Relaxed crystal structures

Li2Fe3N3 (Cm), relaxed in r2SCAN:
{"group": "Cm", "cell": {"a": 13.755, "b": 3.229, "c": 3.629, "beta": 100.18}, "sites": [["Li", "2a", 0, 0, 0], ["Li", "2a", 0.3738, 0, 0.1134], ["Fe", "2a", 0.1839, 0, 0.0088], ["Fe", "2a", 0.5643, 0, 0.5588], ["Fe", "2a", 0.8363, 0, 0.5748], ["N", "2a", 0.1208, 0, 0.4251], ["N", "2a", 0.4336, 0, 0.6596], ["N", "2a", 0.7844, 0, 0.0539]]}

Cu2Fe3S3 (I-4m2), relaxed in r2SCAN:
{"group": "I-4m2", "cell": {"a": 3.861, "c": 16.353}, "sites": [["Fe", "2a", 0, 0, 0], ["Fe", "4e", 0, 0, 0.3353], ["Cu", "4e", 0, 0, 0.1638], ["S", "4f", 0, 0.5, 0.0789], ["S", "2d", 0, 0.5, 0.75]]}

Fe3N3H2 (Cm), relaxed in r2SCAN:
{"group": "Cm", "cell": {"a": 5.52, "b": 3.286, "c": 9.104, "beta": 100.97}, "sites": [["Fe", "2a", 0, 0, 0], ["Fe", "2a", 0.1507, 0, 0.4735], ["Fe", "2a", 0.4413, 0, 0.2393], ["N", "2a", 0.1091, 0, 0.2376], ["N", "2a", 0.3027, 0, 0.9236], ["N", "2a", 0.8519, 0, 0.5491], ["H", "2a", 0.2725, 0, 0.8088], ["H", "2a", 0.8854, 0, 0.6637]]}

Fe3N3H2 (P-1), relaxed in r2SCAN:
{"group": "P-1", "cell": {"a": 4.914, "b": 5.03, "c": 7.195, "alpha": 87.49, "beta": 70.94, "gamma": 88.54}, "sites": [["Fe", "2i", 0.1712, 0.2816, 0.1765], ["Fe", "2i", 0.3013, 0.7479, 0.8733], ["Fe", "2i", 0.3133, 0.2473, 0.8233], ["N", "1a", 0, 0, 0], ["N", "1e", 0.5, 0.5, 0], ["N", "2i", 0.1825, 0.53, 0.6909], ["N", "2i", 0.391, 0.0217, 0.2883], ["H", "2i", 0.2685, 0.547, 0.5415], ["H", "2i", 0.3327, 0.0291, 0.4379]]}

Ni2Fe3Te3 (Cmcm), relaxed in r2SCAN:
{"group": "Cmcm", "cell": {"a": 10.449, "b": 10.468, "c": 5.228}, "sites": [["Fe", "4a", 0, 0, 0], ["Fe", "8e", 0.2917, 0, 0], ["Ni", "8g", 0.1366, 0.8533, 0.25], ["Te", "4c", 0, 0.6184, 0.25], ["Te", "8g", 0.1634, 0.1869, 0.25]]}

Fe3Ni2Cu3 (P4mm), relaxed in r2SCAN:
{"group": "P4mm", "cell": {"a": 3.586, "c": 7.132}, "sites": [["Fe", "1a", 0, 0, 0.0034], ["Fe", "1b", 0.5, 0.5, 0], ["Ni", "2c", 0.5, 0, 0.2482], ["Fe", "1a", 0, 0, 0.4796], ["Cu", "1b", 0.5, 0.5, 0.492], ["Cu", "2c", 0.5, 0, 0.7405]]}

Fe3N3H2 (P1), relaxed in r2SCAN:
{"group": "P1", "cell": {"a": 3.206, "b": 3.227, "c": 8.982, "alpha": 90.57, "beta": 100.16, "gamma": 118.49}, "sites": [["Fe", "1a", 0, 0, 0], ["Fe", "1a", 0.2563, 0.606, 0.7609], ["Fe", "1a", 0.6866, 0.8387, 0.5217], ["N", "1a", 0.3263, 0.1489, 0.4454], ["N", "1a", 0.7409, 0.3622, 0.0767], ["N", "1a", 0.927, 0.9363, 0.7609], ["H", "1a", 0.2453, 0.1101, 0.3289], ["H", "1a", 0.8127, 0.4026, 0.1933]]}

Li2Fe3N3 (Cmcm), relaxed in r2SCAN:
{"group": "Cmcm", "cell": {"a": 3.266, "b": 5.442, "c": 17.842}, "sites": [["Li", "8f", 0, 0.17, 0.0379], ["Fe", "4c", 0, 0.159, 0.25], ["Fe", "8f", 0, 0.477, 0.633], ["N", "4c", 0, 0.4903, 0.25], ["N", "8f", 0, 0.1668, 0.5844]]}

Zn2Fe3N3 (P63/mmc), relaxed in r2SCAN:
{"group": "P6_3/mmc", "cell": {"a": 3.363, "c": 20.117}, "sites": [["Zn", "4f", "1/3", "2/3", 0.5512], ["Fe", "2b", 0, 0, 0.25], ["Fe", "4f", "1/3", "2/3", 0.1552], ["N", "2c", "1/3", "2/3", 0.25], ["N", "4f", "1/3", "2/3", 0.0642]]}

Fe3Ti2N3 (I4/mmm), relaxed in r2SCAN:
{"group": "I4/mmm", "cell": {"a": 2.973, "c": 18.474}, "sites": [["Fe", "2a", 0, 0, 0], ["Fe", "4e", 0, 0, 0.2182], ["Ti", "4e", 0, 0, 0.3898], ["N", "2b", 0, 0, 0.5], ["N", "4e", 0, 0, 0.114]]}

Fe3N3H2 (P1), relaxed in r2SCAN:
{"group": "P1", "cell": {"a": 3.187, "b": 3.246, "c": 9.135, "alpha": 90.38, "beta": 101.14, "gamma": 118.19}, "sites": [["Fe", "1a", 0, 0, 0], ["Fe", "1a", 0.2792, 0.6429, 0.7614], ["Fe", "1a", 0.678, 0.8486, 0.5268], ["N", "1a", 0.3203, 0.1655, 0.452], ["N", "1a", 0.3758, 0.6914, 0.0756], ["N", "1a", 0.9522, 0.9776, 0.7636], ["H", "1a", 0.2323, 0.126, 0.337], ["H", "1a", 0.4671, 0.7298, 0.1908]]}

Fe3N3H2 (Cmcm), relaxed in r2SCAN:
{"group": "Cmcm", "cell": {"a": 3.285, "b": 5.534, "c": 17.298}, "sites": [["Fe", "4c", 0, 0.141, 0.25], ["Fe", "8f", 0, 0.4935, 0.6284], ["N", "4c", 0, 0.4708, 0.25], ["N", "8f", 0, 0.1711, 0.5895], ["H", "8f", 0, 0.1689, 0.5303]]}

Li2Fe3N3 (Cm), relaxed in r2SCAN:
{"group": "Cm", "cell": {"a": 5.444, "b": 3.262, "c": 8.961, "beta": 91.42}, "sites": [["Li", "2a", 0, 0, 0], ["Li", "2a", 0.3336, 0, 0.8486], ["Fe", "2a", 0.0263, 0, 0.4216], ["Fe", "2a", 0.6544, 0, 0.1897], ["Fe", "2a", 0.6734, 0, 0.6584], ["N", "2a", 0.3407, 0, 0.0927], ["N", "2a", 0.6937, 0, 0.4229], ["N", "2a", 0.9936, 0, 0.7557]]}

Li2Fe3N3 (P1), relaxed in r2SCAN:
{"group": "P1", "cell": {"a": 3.122, "b": 3.241, "c": 8.939, "alpha": 88.13, "beta": 89.31, "gamma": 62.31}, "sites": [["Li", "1a", 0, 0, 0], ["Li", "1a", 0.3302, 0.3394, 0.1512], ["Fe", "1a", 0.3764, 0.2461, 0.5727], ["Fe", "1a", 0.6517, 0.7094, 0.3413], ["Fe", "1a", 0.6735, 0.6456, 0.8091], ["N", "1a", 0.0052, 0.9799, 0.2428], ["N", "1a", 0.3287, 0.3527, 0.9068], ["N", "1a", 0.6974, 0.5903, 0.5754]]}

Fe3Ni2Cu3 (P2/m), relaxed in r2SCAN:
{"group": "P2/m", "cell": {"a": 4.379, "b": 2.52, "c": 16.625, "beta": 96.1}, "sites": [["Fe", "1a", 0, 0, 0], ["Fe", "1e", 0.5, 0.5, 0], ["Fe", "2m", 0.3417, 0, 0.1278], ["Fe", "2m", 0.7389, 0, 0.2463], ["Ni", "2n", 0.8485, 0.5, 0.1246], ["Ni", "2n", 0.2382, 0.5, 0.2507], ["Cu", "2m", 0.1173, 0, 0.3746], ["Cu", "2n", 0.6177, 0.5, 0.3749], ["Cu", "1g", 0.5, 0, 0.5], ["Cu", "1f", 0, 0.5, 0.5]]}
